Relaxed surfaces of Zr3InC2 (P63/mmc)

Miller indices refer to the conventional cell with roughly a = 3.4 Å, c = 20.5 Å. A slab's termination, or an adsorbate's site, needn't be the most stable one. Unless it was free, the lattice is the bulk crystal's, which may come from another functional.

A (0001) slab (4 C, 2 In and 6 Zr atoms), relaxed in r2SCAN with the first 7 atoms held:
12
Lattice="3.3631 0 0 -1.6816 2.9126 0 0 0 32.8609" pbc="T T F"
C 0 1.942 11.487
Zr 1.682 0.971 12.644
In 0 0 15.168
Zr 1.682 0.971 17.693
C 0 1.942 18.85
Zr 0 0 20.265
C 1.682 0.971 21.68
Zr 0 1.942 7.529
C 1.682 0.971 8.64
Zr 0 0 10.082
Zr 0 1.942 22.843
In 0 0 25.343

A (0001) slab with H added as an adsorbate (12 C, 1 H, 6 In and 18 Zr atoms), relaxed in r2SCAN with the first 27 atoms held:
37
Lattice="0 5.8251 0 -5.0447 2.9126 0 0 0 32.8609" pbc="T T F"
In 0 0 6.268
In -1.682 2.913 6.268
In -3.363 5.825 6.268
Zr -3.363 1.942 8.768
Zr 0 1.942 8.768
Zr -1.682 4.854 8.768
C -1.682 0.971 9.931
C -3.363 3.883 9.931
C 0 3.883 9.931
Zr 0 0 11.346
Zr -1.682 2.913 11.346
Zr -3.363 5.825 11.346
C -3.363 1.942 12.761
C 0 1.942 12.761
C -1.682 4.854 12.761
Zr -1.682 0.971 13.918
Zr -3.363 3.883 13.918
Zr 0 3.883 13.918
In 0 0 16.443
In -1.682 2.913 16.443
In -3.363 5.825 16.443
Zr -1.682 0.971 18.967
Zr -3.363 3.883 18.967
Zr 0 3.883 18.967
C -3.363 1.942 20.124
C 0 1.942 20.124
C -1.682 4.854 20.124
Zr 0 0 21.538
Zr -1.681 2.913 21.52
Zr -3.363 5.825 21.538
C -1.682 0.983 22.963
C -3.353 3.877 22.963
C -0.01 3.877 22.963
Zr -3.328 1.962 24.089
Zr -0.035 1.962 24.089
Zr -1.682 4.814 24.089
H -1.682 2.912 25.123

A (0001) slab with H added as an adsorbate (12 C, 1 H, 6 In and 18 Zr atoms), relaxed in r2SCAN with the first 27 atoms held:
37
Lattice="0 5.8251 0 -5.0447 2.9126 0 0 0 32.8609" pbc="T T F"
In 0 0 6.268
In -1.682 2.913 6.268
In -3.363 5.825 6.268
Zr -3.363 1.942 8.768
Zr 0 1.942 8.768
Zr -1.682 4.854 8.768
C -1.682 0.971 9.931
C -3.363 3.883 9.931
C 0 3.883 9.931
Zr 0 0 11.346
Zr -1.682 2.913 11.346
Zr -3.363 5.825 11.346
C -3.363 1.942 12.761
C 0 1.942 12.761
C -1.682 4.854 12.761
Zr -1.682 0.971 13.918
Zr -3.363 3.883 13.918
Zr 0 3.883 13.918
In 0 0 16.443
In -1.682 2.913 16.443
In -3.363 5.825 16.443
Zr -1.682 0.971 18.967
Zr -3.363 3.883 18.967
Zr 0 3.883 18.967
C -3.363 1.942 20.124
C 0 1.942 20.124
C -1.682 4.854 20.124
Zr -5.037 2.908 21.535
Zr -1.681 2.922 21.534
Zr -3.371 5.82 21.534
C -1.682 0.971 22.846
C -3.364 3.884 23.01
C 0 3.884 23.01
Zr -3.298 1.904 24.102
Zr -0.066 1.904 24.103
Zr -1.682 4.93 24.103
H -1.683 0.972 25.306
